Relaxed structures from a DFT study of Ti on Hf's site at the I2 stacking fault on (0001) in Hf (P63/mmc)

They can include metastable forms and reference structures, such as a clean host or a free molecule. Learned potentials proposed many of the starting structures, and made any amorphous part.

A guest at one site (Hf119Ti), relaxed in r2SCAN:
120
Lattice="9.5955 -5.54 0 0 11.08 0 -1.5993 -0.9233 25.3368" pbc="T T T"
Hf 6.4 -3.694 2.479
Hf 1.601 -0.923 2.481
Hf 4.798 -0.92 2.48
Hf 7.995 -0.925 2.48
Hf 0.001 1.849 2.481
Hf 3.197 1.846 2.479
Hf 6.401 1.846 2.48
Hf 1.602 4.615 2.48
Hf 4.799 4.62 2.48
Hf 7.996 4.617 2.481
Hf 0.001 7.39 2.479
Hf 3.197 7.386 2.48
Hf 4.797 -2.771 4.995
Hf 7.998 -2.772 5.002
Hf -0.001 0 5.006
Hf 3.195 -0.002 5.002
Hf 6.396 -0.001 5.003
Hf 1.595 2.768 5.002
Hf 4.796 2.769 4.994
Hf 7.995 2.773 5.002
Hf -0.001 5.54 4.995
Hf 3.198 5.539 5.003
Hf 6.399 5.537 5.002
Hf 1.599 8.313 5.002
Hf 6.39 -3.688 7.53
Hf 4.793 -0.926 7.535
Hf 8.003 -0.926 7.535
Hf 3.208 1.852 7.53
Hf 6.398 1.854 7.535
Hf 1.595 4.614 7.535
Hf 4.804 4.614 7.535
Hf 0.001 7.378 7.53
Hf 3.199 7.393 7.535
Hf 1.576 -0.909 7.553
Hf 0.001 1.82 7.553
Hf 8.021 4.631 7.553
Hf 4.798 -2.771 10.077
Hf 8.007 -2.791 10.07
Ti -0.001 -0.001 10.08
Hf 3.173 0 10.07
Hf 6.396 0 10.072
Hf 1.586 2.748 10.07
Hf 4.796 2.769 10.077
Hf 8.008 2.791 10.07
Hf -0.001 5.54 10.077
Hf 3.198 5.539 10.072
Hf 6.421 5.54 10.07
Hf 1.586 8.33 10.07
Hf 8.011 -4.625 12.61
Hf 3.205 -1.85 12.639
Hf 6.404 -1.848 12.633
Hf 1.586 0.916 12.611
Hf 4.793 0.919 12.633
Hf 7.995 0.93 12.633
Hf 0.001 3.701 12.639
Hf 3.193 3.692 12.633
Hf 6.391 3.69 12.639
Hf 1.602 6.47 12.633
Hf 4.803 6.459 12.633
Hf 0.001 9.25 12.61
Hf 6.403 -3.698 15.171
Hf 1.596 -0.923 15.172
Hf 4.799 -0.926 15.179
Hf 7.996 -0.921 15.179
Hf -0.001 1.844 15.172
Hf 3.191 1.842 15.172
Hf 6.393 1.845 15.179
Hf 1.597 4.619 15.179
Hf 4.795 4.614 15.179
Hf 7.997 4.617 15.172
Hf -0.001 7.394 15.171
Hf 3.2 7.385 15.179
Hf 7.998 -4.616 17.71
Hf 3.199 -1.845 17.715
Hf 6.398 -1.847 17.714
Hf 1.599 0.923 17.71
Hf 4.798 0.924 17.714
Hf 7.998 0.925 17.714
Hf 0.001 3.693 17.715
Hf 3.199 3.693 17.714
Hf 6.399 3.694 17.715
Hf 1.599 6.464 17.714
Hf 4.8 6.464 17.714
Hf 0.001 9.235 17.71
Hf 6.396 -3.694 20.233
Hf 1.598 -0.924 20.234
Hf 4.797 -0.924 20.235
Hf 7.995 -0.924 20.234
Hf -0.001 1.846 20.234
Hf 3.197 1.846 20.233
Hf 6.396 1.846 20.234
Hf 1.598 4.616 20.235
Hf 4.797 4.616 20.234
Hf 7.995 4.616 20.234
Hf -0.001 7.387 20.233
Hf 3.197 7.386 20.234
Hf 7.997 -4.617 22.764
Hf 3.199 -1.847 22.765
Hf 6.398 -1.846 22.765
Hf 1.601 0.924 22.764
Hf 4.798 0.924 22.765
Hf 7.997 0.923 22.764
Hf 0 3.694 22.765
Hf 3.199 3.693 22.765
Hf 6.399 3.694 22.765
Hf 1.601 6.464 22.765
Hf 4.798 6.464 22.764
Hf 0 9.234 22.764
Hf 6.396 -3.694 25.285
Hf 1.598 -0.924 25.285
Hf 4.797 -0.924 25.286
Hf 7.995 -0.924 25.287
Hf -0.001 1.846 25.285
Hf 3.198 1.846 25.286
Hf 6.396 1.846 25.285
Hf 1.598 4.616 25.286
Hf 4.797 4.616 25.285
Hf 7.996 4.616 25.289
Hf -0.001 7.386 25.285
Hf 3.198 7.386 25.287

A guest at one site (Hf119Ti), relaxed in r2SCAN:
120
Lattice="9.5955 -5.54 0 0 11.08 0 -1.5993 -0.9233 25.3368" pbc="T T T"
Hf 6.398 -3.693 2.486
Hf 1.604 -0.92 2.485
Hf 4.795 -0.92 2.485
Hf 7.997 -0.923 2.477
Hf 0.005 1.85 2.485
Hf 3.2 1.847 2.487
Hf 6.394 1.85 2.485
Hf 1.6 4.613 2.485
Hf 4.799 4.613 2.485
Hf 7.998 4.617 2.477
Hf 0.001 7.387 2.486
Hf 3.2 7.387 2.477
Hf 4.793 -2.765 5.001
Hf 8.002 -2.77 5.001
Hf -0.009 -0.005 4.995
Hf 3.197 0.026 5.019
Hf 6.404 -0.005 4.995
Hf 1.621 2.756 5.019
Hf 4.774 2.756 5.019
Hf 7.988 2.77 5.001
Hf 0.002 5.533 5.001
Hf 3.198 5.549 4.995
Hf 6.393 5.533 5.001
Hf 1.602 8.315 5.001
Hf 6.398 -3.693 7.528
Hf 1.601 -0.898 7.527
Hf 4.798 -0.899 7.527
Hf 8 -0.925 7.531
Hf 0.022 1.835 7.527
Ti 3.199 1.847 7.534
Hf 6.376 1.836 7.527
Hf 1.621 4.604 7.527
Hf 4.778 4.604 7.527
Hf 7.994 4.615 7.531
Hf 0.001 7.387 7.528
Hf 3.199 7.391 7.531
Hf 3.198 0.019 10.04
Hf 1.615 2.76 10.04
Hf 4.78 2.76 10.04
Hf 4.8 -2.762 10.066
Hf 8.002 -2.777 10.066
Hf -0.008 -0.005 10.072
Hf 6.403 -0.005 10.072
Hf 7.989 2.763 10.066
Hf 0.008 5.538 10.066
Hf 3.198 5.548 10.072
Hf 6.387 5.537 10.066
Hf 1.596 8.318 10.066
Hf 7.993 -4.618 12.637
Hf 3.199 -1.839 12.626
Hf 6.401 -1.848 12.637
Hf 1.602 0.925 12.625
Hf 4.797 0.925 12.625
Hf 8.001 0.922 12.637
Hf 0.007 3.69 12.626
Hf 3.199 3.692 12.625
Hf 6.392 3.69 12.626
Hf 1.6 6.468 12.637
Hf 4.798 6.468 12.637
Hf -0.003 9.231 12.637
Hf 6.396 -3.694 15.182
Hf 1.598 -0.923 15.176
Hf 4.797 -0.922 15.176
Hf 7.999 -0.926 15.179
Hf 0 1.845 15.176
Hf 3.198 1.846 15.173
Hf 6.395 1.845 15.176
Hf 1.6 4.615 15.176
Hf 4.795 4.616 15.176
Hf 7.992 4.614 15.179
Hf -0.001 7.386 15.182
Hf 3.198 7.39 15.179
Hf 7.998 -4.616 17.717
Hf 3.2 -1.846 17.715
Hf 6.398 -1.845 17.716
Hf 1.601 0.924 17.715
Hf 4.798 0.924 17.715
Hf 7.997 0.924 17.717
Hf 0.001 3.694 17.715
Hf 3.199 3.693 17.715
Hf 6.397 3.694 17.714
Hf 1.601 6.463 17.716
Hf 4.798 6.463 17.717
Hf 0.001 9.234 17.717
Hf 6.396 -3.693 20.237
Hf 1.598 -0.923 20.236
Hf 4.797 -0.924 20.236
Hf 7.995 -0.924 20.237
Hf 0 1.846 20.236
Hf 3.197 1.846 20.236
Hf 6.396 1.846 20.236
Hf 1.598 4.617 20.236
Hf 4.797 4.616 20.236
Hf 7.994 4.616 20.236
Hf -0.001 7.386 20.237
Hf 3.197 7.386 20.237
Hf 7.997 -4.616 22.767
Hf 3.199 -1.846 22.767
Hf 6.398 -1.846 22.769
Hf 1.6 0.924 22.77
Hf 4.799 0.924 22.767
Hf 7.997 0.924 22.768
Hf 0.001 3.694 22.767
Hf 3.2 3.694 22.767
Hf 6.398 3.694 22.768
Hf 1.6 6.464 22.769
Hf 4.799 6.464 22.768
Hf 0.001 9.234 22.767
Hf 6.397 -3.697 25.289
Hf 1.599 -0.926 25.289
Hf 4.795 -0.922 25.288
Hf 7.998 -0.923 25.289
Hf -0.002 1.847 25.289
Hf 3.199 1.847 25.29
Hf 6.396 1.843 25.289
Hf 1.598 4.614 25.288
Hf 4.794 4.617 25.289
Hf 7.998 4.618 25.288
Hf -0.003 7.388 25.289
Hf 3.2 7.388 25.289

A guest at one site (Hf119Ti), relaxed in r2SCAN:
120
Lattice="9.5955 -5.54 0 0 11.08 0 -1.5993 -0.9233 25.3368" pbc="T T T"
Hf 6.398 -3.693 2.475
Hf 1.603 -0.898 2.475
Hf 4.796 -0.898 2.475
Hf 8 -0.924 2.475
Hf 0.024 1.837 2.475
Ti 3.199 1.847 2.477
Hf 6.375 1.837 2.475
Hf 1.621 4.602 2.475
Hf 4.778 4.602 2.475
Hf 7.995 4.616 2.475
Hf 0.001 7.387 2.475
Hf 3.2 7.391 2.475
Hf 4.795 -2.763 4.986
Hf 8.003 -2.773 4.986
Hf -0.007 -0.004 4.991
Hf 3.197 0.025 4.967
Hf 6.402 -0.004 4.991
Hf 1.621 2.756 4.967
Hf 4.774 2.756 4.967
Hf 7.988 2.767 4.986
Hf 0.005 5.534 4.986
Hf 3.197 5.547 4.991
Hf 6.39 5.534 4.986
Hf 1.6 8.317 4.986
Hf 6.398 -3.693 7.519
Hf 1.604 -0.921 7.52
Hf 4.795 -0.921 7.521
Hf 7.997 -0.923 7.525
Hf 0.005 1.849 7.52
Hf 3.199 1.847 7.516
Hf 6.394 1.85 7.52
Hf 1.6 4.613 7.521
Hf 4.799 4.613 7.52
Hf 7.997 4.617 7.525
Hf 0.001 7.387 7.519
Hf 3.199 7.387 7.525
Hf 4.798 -2.77 10.067
Hf 7.996 -2.771 10.067
Hf 0 0 10.068
Hf 3.198 -0.002 10.067
Hf 6.396 0 10.068
Hf 1.597 2.77 10.067
Hf 4.798 2.77 10.067
Hf 7.995 2.769 10.067
Hf 0 5.54 10.067
Hf 3.198 5.539 10.068
Hf 6.395 5.54 10.067
Hf 1.598 8.31 10.067
Hf 7.997 -4.616 12.636
Hf 3.199 -1.846 12.636
Hf 6.398 -1.846 12.636
Hf 1.6 0.924 12.636
Hf 4.799 0.924 12.636
Hf 7.997 0.924 12.636
Hf 0.001 3.693 12.636
Hf 3.199 3.694 12.636
Hf 6.397 3.693 12.636
Hf 1.6 6.464 12.636
Hf 4.798 6.464 12.636
Hf 0.001 9.234 12.636
Hf 6.396 -3.693 15.183
Hf 1.598 -0.923 15.183
Hf 4.797 -0.924 15.183
Hf 7.995 -0.924 15.183
Hf -0.001 1.846 15.183
Hf 3.197 1.846 15.182
Hf 6.396 1.847 15.183
Hf 1.598 4.617 15.183
Hf 4.797 4.616 15.183
Hf 7.995 4.616 15.183
Hf -0.001 7.386 15.183
Hf 3.197 7.386 15.183
Hf 7.997 -4.616 17.72
Hf 3.2 -1.846 17.721
Hf 6.398 -1.846 17.722
Hf 1.6 0.924 17.724
Hf 4.799 0.924 17.72
Hf 7.997 0.924 17.721
Hf 0.001 3.694 17.721
Hf 3.2 3.694 17.72
Hf 6.398 3.694 17.722
Hf 1.6 6.464 17.722
Hf 4.799 6.464 17.721
Hf 0.001 9.234 17.72
Hf 6.396 -3.696 20.242
Hf 1.598 -0.926 20.242
Hf 4.795 -0.923 20.241
Hf 7.997 -0.923 20.242
Hf -0.002 1.847 20.242
Hf 3.199 1.847 20.242
Hf 6.396 1.844 20.242
Hf 1.598 4.614 20.241
Hf 4.795 4.617 20.242
Hf 7.997 4.617 20.241
Hf -0.003 7.387 20.242
Hf 3.199 7.387 20.242
Hf 8.001 -4.614 22.774
Hf 3.196 -1.844 22.774
Hf 6.398 -1.846 22.768
Hf 1.6 0.924 22.776
Hf 4.795 0.926 22.774
Hf 7.997 0.924 22.776
Hf 0.001 3.689 22.774
Hf 3.199 3.689 22.774
Hf 6.398 3.694 22.768
Hf 1.6 6.463 22.768
Hf 4.799 6.464 22.776
Hf 0.005 9.236 22.774
Hf 3.195 -3.686 25.291
Hf 6.404 -3.695 25.291
Hf 1.598 -0.897 25.309
Hf 4.804 -0.928 25.285
Hf 0.022 1.833 25.309
Hf 3.175 1.833 25.309
Hf 6.389 1.845 25.291
Hf -1.595 4.61 25.291
Hf 1.599 4.624 25.285
Hf 4.792 4.61 25.291
Hf 7.989 4.612 25.285
Hf 0.002 7.393 25.291

A guest at one site (Hf119Ti), relaxed in r2SCAN:
120
Lattice="9.5955 -5.54 0 0 11.08 0 -1.5993 -0.9233 25.3368" pbc="T T T"
Hf 1.578 -0.91 2.449
Hf 0.001 1.821 2.449
Hf 8.02 4.63 2.449
Hf 6.392 -3.689 2.473
Hf 4.791 -0.921 2.467
Hf 8 -0.93 2.467
Hf 3.206 1.851 2.473
Hf 6.403 1.853 2.467
Hf 1.598 4.61 2.467
Hf 4.806 4.619 2.467
Hf 0.001 7.38 2.473
Hf 3.195 7.393 2.467
Hf 4.797 -2.771 4.99
Hf 7.999 -2.773 4.984
Hf -0.001 -0.001 4.981
Hf 3.194 -0.003 4.984
Hf 6.396 -0.001 4.983
Hf 1.594 2.767 4.984
Hf 4.796 2.769 4.99
Hf 7.995 2.774 4.984
Hf -0.001 5.54 4.99
Hf 3.197 5.539 4.983
Hf 6.4 5.537 4.984
Hf 1.598 8.314 4.984
Hf 6.4 -3.694 7.524
Hf 1.602 -0.924 7.523
Hf 4.798 -0.92 7.523
Hf 7.996 -0.924 7.523
Hf 0.001 1.849 7.523
Hf 3.198 1.846 7.524
Hf 6.4 1.846 7.523
Hf 1.602 4.616 7.523
Hf 4.799 4.62 7.523
Hf 7.995 4.616 7.523
Hf 0.001 7.389 7.524
Hf 3.197 7.387 7.523
Hf 4.797 -2.771 10.069
Hf 7.996 -2.77 10.071
Hf -0.001 -0.001 10.067
Hf 3.198 0 10.071
Hf 6.396 0 10.07
Hf 1.599 2.77 10.071
Hf 4.797 2.769 10.069
Hf 7.995 2.77 10.071
Hf -0.001 5.54 10.069
Hf 3.198 5.54 10.07
Hf 6.396 5.539 10.071
Hf 1.599 8.31 10.071
Hf 7.997 -4.617 12.639
Hf 3.2 -1.847 12.639
Hf 6.398 -1.846 12.639
Hf 1.6 0.924 12.639
Hf 4.798 0.924 12.639
Hf 7.997 0.923 12.638
Hf 0.001 3.694 12.639
Hf 3.199 3.693 12.639
Hf 6.398 3.694 12.639
Hf 1.6 6.464 12.639
Hf 4.798 6.464 12.638
Hf 0 9.234 12.639
Hf 6.396 -3.694 15.185
Hf 1.598 -0.924 15.185
Hf 4.797 -0.924 15.186
Hf 7.995 -0.924 15.186
Hf -0.001 1.846 15.185
Hf 3.197 1.846 15.186
Hf 6.396 1.846 15.185
Hf 1.598 4.616 15.186
Hf 4.797 4.616 15.185
Hf 7.995 4.616 15.188
Hf -0.001 7.386 15.185
Hf 3.198 7.386 15.186
Hf 7.997 -4.615 17.724
Hf 3.199 -1.844 17.724
Hf 6.396 -1.848 17.724
Hf 1.598 0.923 17.723
Hf 4.801 0.923 17.724
Hf 7.997 0.926 17.723
Hf 0.003 3.693 17.724
Hf 3.2 3.696 17.724
Hf 6.397 3.693 17.724
Hf 1.598 6.463 17.724
Hf 4.8 6.463 17.723
Hf 0.002 9.233 17.724
Hf 6.4 -3.696 20.245
Hf 1.595 -0.926 20.245
Hf 4.797 -0.924 20.247
Hf 7.995 -0.924 20.239
Hf -0.005 1.844 20.245
Hf 3.197 1.846 20.239
Hf 6.396 1.85 20.245
Hf 1.598 4.616 20.247
Hf 4.801 4.614 20.245
Hf 7.995 4.616 20.248
Hf -0.001 7.39 20.245
Hf 3.198 7.386 20.239
Hf 7.997 -4.643 22.79
Hf 6.4 -1.854 22.773
Hf 3.192 -1.845 22.773
Hf 1.607 0.928 22.766
Hf 4.804 0.93 22.773
Hf 7.997 0.916 22.766
Hf -0.002 3.687 22.773
Hf 3.207 3.695 22.773
Hf 6.421 3.707 22.79
Hf 1.595 6.47 22.773
Hf 4.792 6.468 22.766
Hf -0.022 9.247 22.79
Hf 6.4 -3.719 25.284
Hf 1.575 -0.914 25.284
Hf 4.797 -0.924 25.284
Hf 7.995 -0.927 25.284
Hf -0.004 1.821 25.284
Hf 3.2 1.848 25.284
Hf 6.417 1.862 25.284
Hf 1.598 4.616 25.284
Hf 4.821 4.626 25.284
Ti 7.996 4.616 25.283
Hf -0.021 7.402 25.284
Hf 3.195 7.388 25.284
